Relaxed crystal structures

Fe8Rh3Pd (I4/mmm), relaxed in r2SCAN:
{"group": "I4/mmm", "cell": {"a": 4.177, "c": 17.82}, "sites": [["Fe", "8g", 0, 0.5, 0.0878], ["Fe", "4d", 0, 0.5, 0.25], ["Fe", "4e", 0, 0, 0.1674], ["Rh", "4e", 0, 0, 0.3319], ["Rh", "2b", 0, 0, 0.5], ["Pd", "2a", 0, 0, 0]]}

Fe8Rh3Pd (Immm), relaxed in r2SCAN:
{"group": "Immm", "cell": {"a": 4.198, "b": 12.549, "c": 5.903}, "sites": [["Fe", "8l", 0, 0.1706, 0.2497], ["Fe", "4j", 0.5, 0, 0.247], ["Fe", "4h", 0, 0.3344, 0.5], ["Rh", "4g", 0, 0.3339, 0], ["Rh", "2c", 0.5, 0.5, 0], ["Pd", "2a", 0, 0, 0]]}

Fe8Rh3Pd (P4/nmm), relaxed in r2SCAN:
{"group": "P4/nmm", "origin": 2, "cell": {"a": 2.921, "c": 36.314}, "sites": [["Pd", "2c", 0.25, 0.25, 0.027], ["Fe", "2c", 0.25, 0.25, 0.9309], ["Fe", "2c", 0.25, 0.25, 0.1081], ["Fe", "2c", 0.25, 0.25, 0.8531], ["Rh", "2c", 0.25, 0.25, 0.1892], ["Fe", "2c", 0.25, 0.25, 0.7686], ["Fe", "2c", 0.25, 0.25, 0.2712], ["Rh", "2c", 0.25, 0.25, 0.6865], ["Fe", "2c", 0.25, 0.25, 0.3559], ["Fe", "2c", 0.25, 0.25, 0.6045], ["Rh", "2c", 0.25, 0.25, 0.4378], ["Fe", "2c", 0.25, 0.25, 0.5198]]}

Fe8Rh3Pd (P4/mmm), relaxed in r2SCAN:
{"group": "P4/mmm", "cell": {"a": 2.921, "c": 18.205}, "sites": [["Pd", "1a", 0, 0, 0], ["Fe", "2h", 0.5, 0.5, 0.0898], ["Fe", "2g", 0, 0, 0.1671], ["Rh", "2h", 0.5, 0.5, 0.2523], ["Fe", "2g", 0, 0, 0.3363], ["Fe", "2h", 0.5, 0.5, 0.4154], ["Rh", "1b", 0, 0, 0.5]]}

Fe2Rh (Cmmm), relaxed in r2SCAN:
{"group": "Cmmm", "cell": {"a": 4.185, "b": 12.511, "c": 2.946}, "sites": [["Fe", "2a", 0, 0, 0], ["Fe", "2c", 0.5, 0, 0.5], ["Fe", "4j", 0, 0.1612, 0.5], ["Rh", "4i", 0, 0.3331, 0]]}

Fe2Rh (Pmma), relaxed in r2SCAN:
{"group": "Pmma", "cell": {"a": 5.915, "b": 2.945, "c": 8.863}, "sites": [["Fe", "2e", 0.25, 0, 0.1638], ["Fe", "2b", 0, 0.5, 0], ["Fe", "4j", 0.0089, 0.5, 0.3282], ["Rh", "2e", 0.25, 0, 0.5015], ["Rh", "2e", 0.25, 0, 0.8341]]}
